Relaxed structures: In0.1875Al0.8125As/In0.9375Al0.0625As0.3125P0.6875 on InP(001)

Each layer is strained to the substrate's lattice, and an alloy is one quasirandom cell.

A superlattice of the two layers (Al21As33In27P15), relaxed in r2SCAN:
96
Lattice="8.3226 0 0 0 8.3226 0 0 0 34.6512" pbc="T T T"
Al 4.166 4.171 0.724
Al 8.316 4.216 0.719
Al 4.175 8.318 0.74
In 8.306 8.278 0.75
As 2.093 4.179 2.091
As 6.227 4.177 2.104
As 2.191 8.317 2.18
As 6.127 8.318 2.21
Al 2.123 2.103 3.477
Al 6.199 2.107 3.492
Al 2.133 6.229 3.499
Al 6.189 6.225 3.512
As 0.003 2.085 4.735
As 0.003 6.244 4.741
As 4.157 2.096 4.923
As 4.158 6.233 4.946
In 0.001 0.004 6.311
Al 4.16 0.007 6.312
In 0.002 4.163 6.313
Al 4.159 4.16 6.306
As 2.181 0.003 7.789
As 6.141 0.003 7.787
As 2.194 4.161 7.767
As 6.128 4.161 7.764
Al 2.131 2.097 9.12
Al 6.191 2.096 9.12
Al 2.131 6.229 9.119
Al 6.191 6.229 9.119
As 0.001 2.179 10.383
As 0.001 6.145 10.385
As 4.16 2.082 10.547
As 4.16 6.242 10.548
In 0.006 0.003 11.854
Al 4.158 0.002 11.903
Al 0.001 4.159 11.852
Al 4.161 4.16 11.906
As 6.253 4.157 13.249
As 2.169 0.003 13.342
As 6.155 0.003 13.323
As 2.07 4.157 13.254
Al 6.228 2.089 14.642
Al 2.091 6.223 14.642
Al 6.232 6.232 14.626
Al 2.096 2.098 14.659
As 8.316 6.253 15.946
As 4.171 2.089 16.009
As 8.315 2.066 15.962
As 4.169 6.229 15.975
In 8.283 4.166 17.519
In 4.204 4.177 17.58
In 4.168 8.302 17.582
In 8.317 8.313 17.567
P 2.073 8.3 19.047
As 2.062 4.175 19.061
P 6.264 4.184 19.061
P 6.25 8.294 19.065
In 2.076 2.031 20.541
In 6.249 2.084 20.494
In 6.287 6.232 20.59
In 2.035 6.283 20.603
As 4.176 2.082 22.073
As 8.309 2.08 22.083
P 0.004 6.233 22.132
As 4.156 6.23 22.122
In 4.183 0.015 23.65
In 0.022 4.173 23.649
In 8.302 8.298 23.616
In 4.138 4.134 23.685
P 6.25 4.166 25.105
P 6.252 8.317 25.101
As 2.07 0.1 25.193
P 2.071 4.059 25.2
Al 2.074 2.122 26.608
In 6.251 2.074 26.557
In 2.078 6.204 26.605
In 6.245 6.249 26.567
P 4.072 2.071 27.943
P 0.092 2.078 27.953
P 8.31 6.247 28.047
P 4.175 6.256 28.035
In 4.19 4.144 29.433
In 0.02 0.025 29.488
In 4.14 0.019 29.498
In 8.296 4.137 29.457
P 6.232 4.146 30.938
P 6.249 0.012 30.956
As 2.093 4.166 30.969
P 2.073 8.317 31.001
In 6.229 2.089 32.431
In 6.265 6.228 32.423
In 2.095 2.054 32.484
In 2.055 6.265 32.51
As 8.308 2.176 34.003
P 8.299 6.15 33.978
As 4.184 6.252 34.037
As 4.178 2.074 34.062
